Relaxed structures: amorphous SiO2/HfO2 with an oxide layer of 75% Gd and 25% Nd

Each slab has the added oxide between SiO2 below and HfO2 above. Learned potentials melted, quenched and relaxed it. DFT then relaxed only its middle, for up to 12 steps.

A slab (Gd6Hf24Nd2O108Si24), relaxed in r2SCAN:
164
Lattice="10.5 0 0 0 10.5 0 0 0 29" pbc="T T F"
O 0.8 4.905 5.119
O 2.121 7.28 5.103
O 3.674 9.359 5.409
O 4.831 1.484 5.513
O 0.813 2.128 5.465
O 10.127 7.461 5.474
O 3.021 3.514 5.58
Si 0.868 6.426 5.687
O 6.137 9.443 5.744
Si 1.425 3.586 5.868
O 0.05 10.174 5.877
Si 4.831 10.38 5.987
Si 3.241 7.932 6.075
Si 4.372 2.923 6.269
O 5.405 4.219 6.253
O 4.287 6.705 6.26
Si 9.913 8.779 6.428
O 6.742 6.724 6.496
Si 0.687 0.964 6.614
Si 6.857 8.357 6.74
O 8.355 8.876 6.658
Si 5.452 5.758 6.866
O 1.055 6.288 7.306
O 2.126 0.716 7.357
O 1.073 3.748 7.443
O 2.691 8.242 7.593
O 4.603 10.493 7.579
O 10.264 1.556 7.838
O 4.023 2.496 7.812
O 0.096 8.623 7.89
Si 3.498 0.993 8.21
Si 1.317 7.613 8.196
O 6.269 8.581 8.226
O 5.309 5.519 8.473
Si 0.381 2.865 8.597
O 1.685 2.589 9.568
O 9.702 3.206 9.693
O 1.184 7.29 9.74
O 3.6 0.849 9.788
Si 6.387 8.585 9.813
Si 5.258 5.825 10.114
O 7.773 9.35 10.161
O 3.762 6.494 10.415
O 6.348 7.067 10.413
O 5.131 9.328 10.505
O 2.389 9.313 10.614
Si 3.758 10.115 10.8
O 1.762 4.794 10.938
Si 1.178 8.344 11.001
O 10.238 9.05 11.031
Si 1.938 3.186 11.066
Si 9.599 2.533 11.179
O 5.476 4.679 11.198
O 9.008 0.987 11.266
Si 8.841 9.799 11.285
Si 2.658 6.035 11.51
O 0.601 2.522 11.836
O 3.076 2.784 12.105
O 1.638 7.225 12.104
O 8.72 3.464 12.151
O 3.817 0.13 12.304
O 8.19 9.474 12.725
O 3.298 5.591 12.912
O 5.808 1.693 13.18
O 1.232 9.924 13.173
Gd 4.81 3.959 13.282
Si 4.799 0.484 13.536
O 8.046 5.823 13.534
Si 8.72 4.345 13.561
Gd 7.942 1.042 13.666
Gd 6.776 7.673 13.663
Gd 1.754 1.656 13.804
O 5.562 9.647 14.074
O 10.192 4.647 14.241
O 10.02 1.536 14.343
O 7.702 3.361 14.412
Si 1.102 9.007 14.449
Gd 1.774 5.691 14.562
O 5.398 6.152 14.597
O 3.766 0.939 14.726
O 0.281 7.576 14.711
O 2.783 3.694 14.793
O 2.518 8.484 15.179
O 7.617 8.046 15.642
O 5.24 3.524 15.712
O 0.449 9.876 15.722
O 7.522 0.766 15.819
Nd 9.11 6.151 15.922
Hf 10.213 1.373 16.281
O 1.583 1.93 16.252
Hf 7.013 2.697 16.29
Nd 4.379 9.737 16.273
Hf 5.446 5.635 16.47
O 9.014 2.928 16.701
Hf 3.361 2.952 16.653
O 1.661 6.285 16.791
Hf 1.141 8.218 16.929
O 7.224 4.847 16.951
O 3.761 4.921 17.263
Hf 8.005 9.157 17.259
O 4.628 1.444 17.413
O 5.34 7.427 17.402
O 9.677 7.965 17.361
O 9.395 0.085 17.739
O 2.563 9.523 17.658
O 9.716 5.346 17.93
O 6.128 9.835 17.985
O 6.948 2.523 18.364
O 2.435 3.288 18.624
Hf 8.604 3.899 18.608
Hf 2.469 5.811 18.785
O 7.642 7.993 18.934
O 1.271 7.65 18.954
Hf 5.747 1.116 19.146
O 9.908 2.494 19.157
Hf 5.668 8.232 19.259
O 3.761 7.39 19.451
Hf 9.605 0.711 19.624
Gd 9.603 6.811 19.555
Hf 2.548 9.082 19.585
O 4.476 9.908 19.91
O 7.699 0.264 20.001
Si 3.276 3.299 19.998
O 3.967 4.783 19.996
O 8.045 5.16 20.014
O 1.007 5.295 20.022
O 0.868 10.254 20.019
O 4.304 2.088 20.114
O 2.602 3.571 21.623
O 6.099 3.573 21.625
O 9.601 3.568 21.627
O 2.601 8.819 21.639
O 6.099 8.821 21.639
O 9.6 8.817 21.637
O 2.602 0.846 21.826
O 6.104 0.846 21.828
O 9.602 0.84 21.831
O 2.601 6.098 21.824
O 6.106 6.098 21.828
O 9.603 6.096 21.824
Hf 0.852 4.983 22.109
Hf 4.352 4.986 22.109
Hf 7.854 4.983 22.112
Hf 0.853 10.231 22.122
Hf 4.352 10.233 22.122
Hf 7.851 10.231 22.124
Hf 2.603 2.322 23.208
Hf 6.102 2.321 23.209
Hf 9.603 2.317 23.211
Hf 2.602 7.564 23.218
Hf 6.104 7.566 23.22
Hf 9.603 7.564 23.218
O 0.852 1.173 23.641
O 4.352 1.175 23.639
O 7.852 1.172 23.644
O 0.855 3.612 23.579
O 4.348 3.614 23.58
O 7.848 3.61 23.581
O 0.851 6.417 23.64
O 4.352 6.419 23.638
O 7.857 6.417 23.642
O 0.852 8.859 23.594
O 4.351 8.859 23.594
O 7.847 8.858 23.596

A slab (Gd6Hf24Nd2O108Si24), relaxed in r2SCAN:
164
Lattice="10.5 0 0 0 10.5 0 0 0 29" pbc="T T F"
O 8.537 1.519 5.104
O 7.627 9.33 5.14
O 7.318 6.586 5.206
O 9.685 7.836 5.336
O 0.241 3.421 5.447
O 8.149 4.062 5.379
O 1.026 5.926 5.61
Si 7.677 0.293 5.835
Si 9.214 2.897 5.763
O 5.529 4.662 5.751
Si 8.112 7.9 5.77
Si 7.079 5.138 5.94
O 2.837 4.144 5.998
Si 1.261 4.443 6.248
Si 0.442 7.311 6.189
O 6.146 0.677 6.268
O 1.574 8.473 6.455
Si 4.309 4.074 6.676
O 4.557 2.524 6.989
O 8.451 0.153 7.252
O 9.367 2.627 7.361
O 7.882 7.853 7.391
O 7.405 5.312 7.532
Si 5.653 1.527 7.587
O 10.353 6.924 7.639
O 3.285 7.091 7.752
Si 2.449 8.462 7.838
O 0.984 4.418 7.867
Si 8.473 1.536 8.121
O 4.376 4.827 8.111
O 7.002 2.208 8.191
O 3.362 9.729 8.186
Si 7.291 6.694 8.38
O 5.745 7.101 8.528
Si 4.351 6.326 8.687
O 5.281 0.572 8.805
O 1.464 8.371 9.116
Si 0.139 7.454 9.183
O 9.161 1.244 9.541
Si 0.833 4.488 9.498
Si 4.199 10.147 9.525
O 9.959 3.729 9.87
O 7.765 6.475 9.89
O 0.576 6.07 9.986
O 9.639 8.377 10.066
O 3.797 6.307 10.187
O 4.697 8.788 10.239
O 2.093 3.965 10.425
Si 9.566 2.365 10.64
O 3.659 0.512 10.786
Si 4.347 7.484 11.147
O 6.229 0.856 11.486
Si 7.307 6.539 11.486
O 0.307 1.96 11.564
O 4.362 2.845 11.614
O 8.284 2.439 11.65
Si 9.316 8.774 11.656
Si 2.985 3.694 11.829
O 5.745 7.03 11.805
Si 4.666 1.251 11.88
O 8.736 10.302 11.998
O 8.064 7.848 12.06
Si 7.654 1.037 12.243
O 7.567 5.157 12.168
O 3.276 7.846 12.276
Gd 1.321 6.503 12.456
O 3.23 5.101 12.579
O 0.095 8.466 12.565
O 0.124 4.461 12.748
Si 0.551 2.893 12.926
O 2.18 2.806 12.963
O 4.539 0.678 13.375
O 7.55 1.246 13.84
Gd 4.624 8.965 13.756
Nd 8.357 4.158 13.989
O 10.106 2.276 14.064
O 8.768 6.437 14.461
O 1.542 6.395 14.574
Gd 9.796 0.138 14.758
Gd 3.958 5.3 14.774
O 6.193 4.876 15.016
O 4.744 7.205 15.067
O 6.43 9.191 15.122
O 3.283 9.409 15.398
O 1.26 0.628 15.471
Hf 10.379 6.545 15.579
Gd 6.316 0.728 15.65
Gd 6.921 6.872 15.656
Si 2.715 0.311 15.992
O 3.974 1.375 16.097
O 9.713 4.758 16.136
O 9.802 8.473 16.06
O 8.519 0.745 16.463
O 3.282 5.87 16.93
Nd 4.039 8.178 17.26
O 2.685 10.44 17.645
O 8.3 6.618 17.706
O 5.654 6.488 17.8
O 0.358 6.632 17.779
O 5.513 10.371 17.764
O 5.48 3.103 17.923
O 8.203 3.172 17.895
O 0.218 3.06 18
O 2.976 3.152 18.01
Hf 9.593 8.312 18.048
Hf 9.405 1.488 18.125
Hf 9.423 4.775 18.114
O 10.47 10.164 18.101
Hf 4.109 1.481 18.235
Hf 4.214 4.772 18.258
O 2.555 8.275 19.107
O 7.888 8.664 19.06
O 7.88 1.202 19.398
Hf 6.845 3.156 19.408
Hf 6.852 6.699 19.352
Hf 1.507 10.141 19.408
Hf 1.556 3.112 19.465
Hf 1.503 6.62 19.494
Hf 6.548 10.111 19.463
O 7.925 4.949 19.592
O 2.731 5.043 19.612
O 2.68 1.313 19.707
O 0.182 1.401 19.922
O 5.385 1.407 19.907
O 0.177 4.895 19.856
O 5.461 4.895 19.897
O 0.134 8.289 19.897
O 5.489 8.364 19.886
O 6.587 3.132 21.53
O 6.585 6.636 21.533
O 6.584 10.143 21.529
O 1.339 3.127 21.551
O 1.338 6.631 21.554
O 1.339 10.134 21.552
O 4.058 3.134 21.735
O 9.312 3.129 21.738
O 4.055 6.635 21.731
O 9.312 6.632 21.741
O 4.056 10.135 21.732
O 9.312 10.131 21.736
Hf 5.175 1.385 22.013
Hf 10.43 1.38 22.033
Hf 5.173 4.885 22.014
Hf 10.427 4.88 22.036
Hf 5.173 8.387 22.012
Hf 10.428 8.383 22.035
Hf 2.594 3.131 23.133
Hf 7.835 3.13 23.119
Hf 2.594 6.633 23.134
Hf 7.835 6.633 23.12
Hf 2.594 10.133 23.134
Hf 7.835 10.134 23.118
O 1.299 1.384 23.51
O 6.543 1.389 23.49
O 1.297 4.882 23.51
O 3.741 4.884 23.548
O 6.542 4.887 23.487
O 1.298 8.384 23.511
O 3.742 8.383 23.55
O 6.543 8.392 23.483
O 3.743 1.382 23.551
O 8.985 1.379 23.552
O 8.981 4.88 23.551
O 8.982 8.383 23.553

A slab (Gd6Hf24Nd2O108Si24), relaxed in r2SCAN:
164
Lattice="10.5 0 0 0 10.5 0 0 0 29" pbc="T T F"
O 0.289 7.352 5.376
O 8.168 8.371 5.375
O 7.539 0.433 5.534
O 5.524 9.154 5.506
O 8.546 5.795 5.584
O 2.95 8.216 5.581
O 7.878 3.098 5.91
Si 9.219 7.242 5.909
Si 7.068 9.426 5.976
O 3.415 0.221 6.236
Si 4.06 9.236 6.235
O 9.895 1.526 6.303
O 10.325 4.081 6.281
Si 1.636 7.568 6.302
Si 8.265 1.59 6.411
O 1.94 2.366 6.429
Si 8.732 4.411 6.402
Si 0.412 2.685 6.846
O 2.099 6.208 7.075
Si 2.875 1.327 7.28
O 9.375 7.399 7.526
O 1.203 8.597 7.492
O 7.112 9.356 7.608
O 4.313 8.902 7.787
O 4.19 2.051 7.926
O 8.316 4.594 7.946
O 7.849 1.303 7.99
O 9.588 9.929 8.24
Si 10.303 8.498 8.29
O 1.874 0.763 8.47
O 0.317 2.795 8.475
O 5.764 4.244 8.475
O 3.12 4.274 8.5
Si 2.657 5.803 8.55
Si 8.041 10.284 8.576
Si 4.426 3.384 8.829
O 3.954 6.67 9.006
Si 7.215 4.597 9.162
Si 3.933 8.265 9.189
O 1.592 6.121 9.648
O 2.521 8.9 9.685
O 7.213 6.12 9.828
O 10.211 7.78 9.793
Si 2.258 0.02 9.908
Si 0.164 3.291 9.983
O 7.668 10.115 10.106
O 10.069 4.838 10.217
O 7.457 3.612 10.383
Si 0.229 6.352 10.437
O 3.791 0.474 10.455
O 4.313 3.263 10.462
O 4.907 8.583 10.472
O 1.677 3.133 10.61
O 1.197 0.203 11.049
O 9.837 2.318 10.961
Si 3.015 3.655 11.356
Si 7.06 6.381 11.429
Si 4.581 9.931 11.41
Si 7.48 9.621 11.622
O 7.237 8.002 11.712
O 2.808 5.212 11.801
O 5.68 5.78 12.004
O 0.431 6.617 12.025
O 6.038 10.338 12.076
Gd 8.545 3.616 12.227
O 8.287 5.865 12.382
Gd 4.044 7.038 12.532
O 8.713 9.822 12.608
Nd 0.836 1.672 12.671
O 3.733 9.388 12.662
O 3.056 2.876 12.771
O 0.218 3.976 12.93
Hf 1.448 5.355 13.443
Nd 9.275 7.784 13.431
O 7.002 2.705 13.677
Gd 4.926 3.525 14.02
O 9.445 1.781 14.053
O 5.235 7.69 14.162
O 3.478 5.462 14.298
O 1.277 7.351 14.335
Gd 4.941 9.881 14.601
O 4.086 1.422 14.726
Si 7.957 1.834 14.699
O 7.146 0.48 15.09
O 7.84 7.763 15.241
O 1.224 4.6 15.312
O 6.346 4.921 15.365
Hf 6.043 6.902 15.763
Si 1.661 8.075 15.78
O 2.999 9.023 15.86
O 8.268 2.775 16.055
Si 3.512 1.847 16.197
O 4.063 3.409 16.179
O 0.328 8.884 16.249
Hf 2.98 5.131 16.278
O 1.922 1.824 16.405
Gd 0.103 3.159 16.532
O 5.597 8.908 16.567
Gd 7.741 9.483 16.671
O 1.853 6.807 16.852
Hf 7.303 4.279 17.033
O 4.503 6.195 17.117
O 4.388 0.932 17.277
O 9.335 0.312 17.516
O 9.163 4.875 17.579
O 6.993 6.319 17.573
O 1.947 4.465 17.899
Hf 3.938 9.395 17.979
O 8.709 8.257 18.229
O 6.384 3.12 18.293
Hf 0.089 9.169 18.256
O 2.158 8.652 18.549
O 0.046 2.578 18.757
Hf 8.869 6.379 18.937
Hf 1.855 6.534 19.004
O 5.06 8.184 19.004
Hf 5.412 6.342 19.07
Hf 9.045 1.282 19.198
Hf 5.201 1.705 19.212
O 0.123 7.438 19.27
O 3.612 2.824 19.424
O 7.135 0.633 19.504
Hf 1.735 3.342 19.536
O 3.991 0.076 19.615
O 0 0.03 19.733
O 3.595 5.635 19.692
O 0.477 5.113 19.758
O 7.212 5.542 19.777
O 1.946 1.47 21.316
O 5.442 1.467 21.315
O 8.945 1.465 21.314
O 1.938 6.718 21.31
O 5.445 6.716 21.312
O 8.947 6.715 21.312
O 1.944 4.192 21.506
O 5.445 4.19 21.506
O 8.945 4.187 21.502
O 1.945 9.444 21.507
O 5.444 9.44 21.504
O 8.945 9.44 21.503
Hf 0.196 0.06 21.797
Hf 3.695 0.061 21.799
Hf 7.195 0.058 21.797
Hf 0.194 5.31 21.794
Hf 3.694 5.308 21.794
Hf 7.196 5.307 21.795
Hf 1.944 2.724 22.899
Hf 5.444 2.723 22.898
Hf 8.945 2.723 22.897
Hf 1.943 7.972 22.895
Hf 5.444 7.973 22.894
Hf 8.945 7.972 22.895
O 0.195 1.432 23.27
O 3.695 1.433 23.271
O 7.194 1.431 23.266
O 0.192 3.874 23.324
O 3.694 3.874 23.324
O 7.196 3.873 23.325
O 0.194 6.681 23.268
O 3.69 6.683 23.262
O 7.196 6.681 23.265
O 0.193 9.123 23.324
O 3.695 9.123 23.324
O 7.194 9.122 23.323

A slab (Gd6Hf24Nd2O108Si24), relaxed in r2SCAN:
164
Lattice="10.5 0 0 0 10.5 0 0 0 29" pbc="T T F"
O 8.62 4.161 5.162
O 0.747 5.16 5.319
O 5.714 4.137 5.354
O 2.702 7.331 5.447
O 5.277 7.773 5.633
O 3.892 2.138 5.781
Si 7.195 4.681 5.832
O 7.341 6.293 5.771
Si 10.064 4.243 5.981
Si 2.022 5.938 6.036
O 3.81 9.864 5.959
O 3.202 4.806 6.07
Si 4.367 3.67 6.204
Si 3.845 8.242 6.201
O 0.061 2.708 6.33
O 7.486 8.92 6.419
Si 6.628 7.547 6.487
O 9.301 0.423 6.6
Si 3.911 0.792 6.739
O 9.757 8.275 7.333
Si 8.727 9.537 7.251
O 7.202 4.192 7.37
O 9.688 4.899 7.432
O 1.394 6.51 7.419
Si 9.943 1.676 7.454
O 2.667 0.768 7.75
O 5.21 1.019 7.735
O 4.679 3.568 7.793
O 3.847 7.892 7.805
O 6.277 7.185 8.054
Si 0.535 7.675 8.139
Si 8.517 4.153 8.289
O 8.979 2.593 8.406
O 1.433 8.998 8.383
O 0.371 0.977 8.586
Si 5.148 2.332 8.722
O 8.257 10.079 8.701
Si 1.675 0.043 8.787
Si 4.896 7.31 8.912
O 6.598 2.501 9.43
O 0.199 6.911 9.55
O 8.159 4.895 9.656
O 4.431 6.001 9.776
O 4.129 2.142 9.947
O 5.038 8.406 10.121
O 2.182 0.215 10.319
Si 8.431 9.781 10.272
O 9.964 9.444 10.404
O 2.103 5.208 10.507
Si 7.285 2.087 10.823
Si 0.702 5.997 10.787
O 7.45 8.654 10.875
O 7.948 0.668 10.993
Si 3.587 5.489 11.084
Si 8.543 4.689 11.226
O 10.145 4.879 11.247
Si 4.47 2.531 11.466
O 8.346 3.08 11.501
Si 5.935 8.765 11.467
O 4.379 4.131 11.608
Si 2.402 0.512 11.902
O 6.018 2.239 11.904
O 0.923 6.914 12.091
O 7.646 5.494 12.24
Gd 0.44 9.063 12.176
O 5.525 10.173 12.157
O 3.427 1.704 12.357
O 3.557 6.2 12.545
O 2.749 9.551 12.514
O 0.983 0.896 12.592
O 5.691 7.784 12.756
O 9.12 9.432 13.227
Nd 5.854 5.632 13.53
Gd 4.431 9.39 13.936
Gd 7.091 1.716 13.983
Gd 1.85 6.328 14.073
Gd 0.746 1.771 14.585
O 1.133 4.173 14.606
O 0.438 7.992 14.632
O 6.333 3.582 14.712
Si 9.444 8.802 14.651
O 9.033 1.862 14.918
O 2.703 0.106 15.085
O 5.505 0.575 15.144
O 8.199 7.985 15.196
O 10.147 10.009 15.538
O 2.897 2.631 15.57
O 2.989 7.901 15.562
O 3.095 5.317 15.771
O 5.79 6.354 15.837
Si 2.137 4.015 15.897
Hf 1.534 9.356 16.099
Hf 4.084 1.217 16.39
Gd 6.511 4.24 16.818
Hf 7.215 7.615 16.905
O 1.041 0.843 17.032
Hf 4.059 6.689 17.03
Nd 9.123 1.012 17.112
O 8.282 5.875 17.063
O 1.362 3.887 17.285
O 5.324 8.25 17.493
O 8.169 9.348 17.468
O 5.015 2.503 17.612
O 8.196 3.151 17.661
O 3.677 10.358 17.749
O 4.696 5.079 18.036
O 1.099 8.981 17.988
O 0.725 6.001 18.74
Hf 9.138 6.085 18.846
O 3.243 7.447 18.787
O 7.468 7.328 18.933
Hf 1.306 0.626 19.021
O 7.896 0.891 19.111
O 10.38 2.145 19.119
O 2.578 2.224 19.227
Hf 1.119 3.848 19.245
Hf 4.436 9.103 19.15
Hf 4.422 3.516 19.308
Hf 1.27 7.819 19.55
Hf 8.193 9.267 19.462
Hf 8.207 2.729 19.568
O 9.756 7.745 19.678
O 6.405 3.843 19.782
O 9.609 4.443 19.936
O 10.086 10.145 19.937
O 2.846 4.641 19.985
O 2.634 9.749 20.008
O 6.204 9.654 19.957
O 1.081 3.295 21.581
O 4.58 3.3 21.578
O 8.088 3.295 21.58
O 1.085 8.544 21.588
O 4.584 8.549 21.586
O 8.093 8.543 21.589
O 1.08 0.572 21.784
O 4.582 0.574 21.778
O 8.085 0.57 21.782
O 1.083 5.822 21.781
O 4.584 5.827 21.773
O 8.085 5.823 21.778
Hf 2.834 4.712 22.062
Hf 6.333 4.713 22.061
Hf 9.834 4.71 22.066
Hf 2.831 9.96 22.071
Hf 6.332 9.961 22.07
Hf 9.834 9.958 22.075
Hf 1.081 2.049 23.169
Hf 4.581 2.05 23.163
Hf 8.082 2.047 23.167
Hf 1.084 7.295 23.173
Hf 4.586 7.296 23.168
Hf 8.087 7.294 23.172
O 2.831 3.345 23.537
O 6.33 3.344 23.532
O 9.832 3.343 23.542
O 2.833 8.592 23.545
O 6.335 8.592 23.542
O 2.832 0.904 23.593
O 6.33 0.903 23.591
O 9.831 0.902 23.597
O 2.837 6.149 23.59
O 9.833 6.148 23.594
O 6.334 6.15 23.589
O 9.837 8.59 23.551

A slab (Gd6Hf24Nd2O108Si24), relaxed in r2SCAN:
164
Lattice="10.5 0 0 0 10.5 0 0 0 29" pbc="T T F"
O 6.755 5.609 5.218
O 3.919 6.022 5.208
O 9.316 6.219 5.225
O 10.026 8.776 5.224
O 8.464 3.611 5.392
O 1.366 6.71 5.39
O 8.96 0.891 5.606
Si 8.218 5.173 5.791
Si 10.4 7.28 5.792
O 2.693 2.35 5.904
Si 5.292 5.45 5.891
O 5.055 3.831 5.959
O 0.951 0.298 6.072
Si 9.948 10.167 6.074
Si 2.692 6.386 6.242
Si 8.991 2.382 6.311
O 4.995 1.237 6.599
Si 4.161 2.634 6.576
O 0.071 2.704 6.583
Si 1.38 1.749 6.67
O 3.12 7.67 7.136
O 5.299 9.043 7.21
O 2.547 5.173 7.335
O 5.401 6.365 7.258
O 8.339 5.241 7.41
O 10.437 7.407 7.423
O 9.418 9.768 7.572
Si 5.199 0.071 7.725
O 8.08 2.36 7.665
Si 4.609 7.704 7.793
O 3.86 3.095 8.098
O 1.715 1.569 8.233
O 6.625 0.3 8.433
Si 9.597 8.398 8.422
O 3.906 0.121 8.703
Si 3.162 4.442 8.663
O 8.208 7.57 8.692
Si 7.357 1.704 8.937
Si 8.342 5.941 8.851
Si 2.589 0.779 9.37
O 6.231 2.782 9.42
O 4.403 7.756 9.395
O 4.487 4.945 9.465
O 7.071 5.33 9.603
O 1.952 4.564 9.723
O 9.615 5.561 9.772
O 10.406 8.512 9.783
Si 5.906 4.306 9.987
O 8.481 1.491 10.092
O 1.704 10.215 10.197
O 2.961 1.847 10.588
Si 4.38 7.515 11.021
Si 0.557 9.371 10.98
Si 2.096 5.161 11.222
O 0.361 2.212 11.305
Si 9.393 1.409 11.443
Si 9.578 5.79 11.379
O 3.129 6.358 11.447
O 5.737 6.876 11.49
O 5.827 4.14 11.567
O 9.864 10.342 11.58
Si 1.893 2.287 11.765
O 0.67 5.634 11.837
O 8.899 7.146 11.883
O 3.875 8.711 11.949
O 2.437 3.814 12.111
O 8.836 4.686 12.306
O 0.921 8.538 12.292
Nd 4.849 2.511 12.726
O 8.662 1.856 12.757
Gd 6.943 5.951 12.925
O 2.411 1.5 13.116
O 7.116 8.786 13.399
O 5.97 0.832 13.645
Gd 9.317 8.573 13.583
Nd 2.691 7.778 13.67
O 6.203 3.949 14.042
Gd 10.328 4.781 14.11
Si 6.519 9.951 14.313
O 0.867 2.967 14.619
Si 2.251 2.211 14.66
Gd 7.815 2.335 14.686
O 3.599 3.166 14.686
O 8.611 6.589 14.674
O 4.354 6.194 14.79
O 1.154 6.28 14.864
O 7.79 0.057 15.25
O 0.226 8.92 15.249
O 5.492 9.291 15.433
O 8.869 4.107 15.615
Hf 5.016 4.356 15.618
O 2.406 1.172 15.873
O 2.903 8.045 16.061
O 6.286 2.772 16.248
O 6.236 5.847 16.29
Hf 4.914 7.552 16.311
Hf 0.932 7.594 16.391
Hf 8.2 5.77 16.463
Gd 7.037 10.175 17.321
O 9.653 6.743 17.419
O 6.751 7.981 17.456
O 4.736 4.158 17.736
Hf 1.994 1.071 17.794
O 0.121 0.912 18.006
O 5.354 0.989 17.956
Hf 6.405 2.85 18.181
O 7.886 4.289 18.224
O 4.473 7.577 18.26
O 0.972 8.127 18.355
O 7.857 1.485 18.52
O 2.892 10.176 18.842
O 2.912 2.366 19.014
O 8.331 9.405 19.01
O 2.538 5.673 19.225
Hf 9.669 7.887 19.328
Hf 6.244 7.617 19.367
Hf 9.415 0.767 19.534
Hf 3.847 4.383 19.517
Hf 4.369 0.777 19.607
O 7.99 6.567 19.61
Gd 2.747 7.832 19.57
Hf 9.181 4.654 19.696
O 5.352 2.658 20.046
O 10.017 2.769 20.021
O 5.261 5.973 20.108
O 10.483 6.075 20.101
O 5.413 9.513 20.06
O 0.036 9.618 20.184
O 3.972 0.859 21.707
O 9.222 0.864 21.705
O 3.976 4.36 21.708
O 9.225 4.365 21.706
O 3.978 7.865 21.71
O 9.229 7.857 21.708
O 1.247 0.858 21.901
O 6.496 0.86 21.904
O 1.251 4.36 21.903
O 6.5 4.361 21.902
O 1.255 7.859 21.901
O 6.503 7.858 21.903
Hf 0.133 2.61 22.188
Hf 5.382 2.61 22.191
Hf 0.135 6.11 22.192
Hf 5.386 6.109 22.192
Hf 0.135 9.607 22.188
Hf 5.383 9.608 22.192
Hf 2.718 0.858 23.29
Hf 7.967 0.86 23.289
Hf 2.718 4.357 23.291
Hf 7.97 4.36 23.291
Hf 2.721 7.858 23.293
Hf 7.972 7.858 23.292
O 1.569 2.607 23.718
O 4.009 2.609 23.66
O 6.819 2.611 23.719
O 9.26 2.612 23.657
O 1.572 6.109 23.721
O 4.013 6.107 23.661
O 6.823 6.109 23.721
O 9.264 6.109 23.663
O 1.571 9.607 23.717
O 4.013 9.61 23.665
O 6.821 9.608 23.718
O 9.262 9.611 23.656

A slab (Gd6Hf24Nd2O108Si24), relaxed in r2SCAN:
164
Lattice="10.5 0 0 0 10.5 0 0 0 29" pbc="T T F"
O 10.09 9.16 5.021
O 9.346 1.275 5.105
O 10.116 6.56 5.09
O 9.196 4.045 5.237
O 2.081 8.043 5.33
Si 0.441 7.893 5.602
O 7.469 5.895 5.771
Si 9.2 10.285 5.797
Si 9.087 5.543 5.882
O 4.703 9.292 5.921
O 7.614 9.796 5.893
Si 9.341 2.633 6.026
O 5.853 1.203 6.087
O 4.55 5.86 6.077
Si 3.198 8.731 6.402
Si 6.062 10.117 6.432
O 5.995 3.833 6.548
Si 6.083 5.442 6.544
O 0.166 2.857 6.928
Si 6.465 2.39 7.03
O 8.076 2.392 7.005
O 2.293 9.936 6.997
O 0.282 7.858 7.244
O 10.027 10.475 7.202
O 1.754 5.787 7.345
Si 3.392 6.002 7.279
O 9.614 5.577 7.458
O 3.493 7.612 7.555
Si 1.002 10.329 7.896
O 6.267 6.156 7.987
O 6.15 9.936 8.049
Si 0.398 6.431 8.054
O 3.85 4.76 8.248
O 1.461 1.271 8.478
O 6.029 2.026 8.548
Si 0.568 2.601 8.47
O 1.449 3.801 9.095
Si 6.009 0.532 9.228
O 0.95 9.451 9.257
O 9.711 2.506 9.381
Si 6.446 6.642 9.509
Si 2.996 4.099 9.557
O 0.296 6.84 9.604
O 6.645 8.184 9.95
O 9.078 8.825 9.899
O 4.641 0.37 10.061
O 5.024 6.261 10.074
O 7.28 0.245 10.209
O 3.502 2.704 10.201
Si 0.115 8.403 10.157
O 7.609 5.777 10.251
O 2.801 7.827 10.443
Si 7.713 9.199 10.652
O 2.921 5.172 10.787
Si 9.192 2.36 10.861
Si 3.714 6.616 10.874
Si 4.031 1.454 11.115
O 8.506 3.638 11.445
O 9.594 1.172 11.732
Si 7.61 5.007 11.673
O 0.353 8.574 11.761
O 5.278 2.016 11.993
O 6.091 4.533 11.99
O 3.061 0.66 12.148
O 7.788 9.079 12.257
O 4.246 7.012 12.408
Gd 2.493 8.72 12.416
Si 5.551 3.299 12.947
O 8.243 5.874 12.886
Gd 9.907 10.23 13.386
O 1.937 6.656 13.47
O 4.086 3.772 13.567
Hf 3.649 5.721 13.878
O 6.734 2.994 13.964
Gd 7.182 7.698 13.986
O 1.396 9.801 13.956
Gd 10.397 6.55 14.211
Nd 2.728 1.03 14.48
O 0.409 1.708 14.48
O 10.418 4.368 14.617
O 5.574 6.145 14.581
O 9.007 8.753 14.767
Nd 7.943 4.209 15.317
Si 0.373 3.024 15.397
O 4.935 0.717 15.454
O 8.292 6.417 15.499
O 3.269 9.315 15.706
O 3.315 6.066 15.818
O 5.825 8.553 16.122
O 1.853 3.05 16.177
Si 4.741 9.817 16.168
O 0.444 7.102 16.258
O 9.636 2.894 16.512
Hf 5.18 6.038 16.518
O 5.913 4.159 16.561
Gd 9.068 7.994 16.93
Gd 2.157 8.011 17.112
O 6.923 6.655 17.785
O 0.577 9.515 17.877
O 4.622 9.968 17.869
O 4.278 7.295 17.997
Hf 2.337 3.508 18.121
O 0.637 4.675 18.13
O 4.081 4.763 18.113
O 7.637 9.434 18.145
O 7.767 4.028 18.332
Hf 5.715 3.348 18.388
Hf 9.659 3.231 18.491
Hf 5.954 8.366 18.459
O 3.874 2.228 18.601
O 1.055 2.136 18.817
O 9.196 1.423 19.078
O 9.318 6.83 19.14
O 6.244 1.579 19.203
Hf 0.552 0.192 19.398
O 2.163 7.049 19.386
Hf 7.6 5.761 19.538
Hf 7.742 0.226 19.626
Hf 4.294 0.525 19.561
Hf 0.536 5.945 19.676
Hf 3.97 6.064 19.67
O 5.84 4.47 20.044
O 5.892 7.018 20.006
O 2.491 10.177 19.975
O 2.414 4.549 20.08
O 5.854 9.706 20.118
O 9.463 4.473 20.158
O 9.445 9.696 20.197
O 0.654 0.458 21.735
O 4.165 0.453 21.74
O 7.665 0.458 21.737
O 0.649 5.706 21.733
O 4.165 5.703 21.734
O 7.653 5.708 21.735
O 0.654 3.182 21.926
O 4.157 3.177 21.924
O 7.655 3.181 21.928
O 0.66 8.433 21.922
O 4.162 8.43 21.927
O 7.661 8.431 21.933
Hf 2.406 4.296 22.214
Hf 5.906 4.3 22.218
Hf 9.403 4.301 22.216
Hf 2.411 9.549 22.219
Hf 5.913 9.548 22.222
Hf 9.41 9.553 22.219
Hf 0.655 1.716 23.318
Hf 4.158 1.715 23.319
Hf 7.657 1.715 23.319
Hf 0.657 6.966 23.313
Hf 4.159 6.962 23.316
Hf 7.659 6.963 23.32
O 2.408 0.424 23.686
O 5.914 0.425 23.691
O 9.41 0.424 23.693
O 2.406 2.865 23.744
O 5.903 2.866 23.748
O 9.405 2.867 23.746
O 2.407 5.673 23.678
O 5.908 5.673 23.692
O 9.404 5.674 23.688
O 2.408 8.113 23.744
O 5.907 8.115 23.749
O 9.413 8.116 23.746
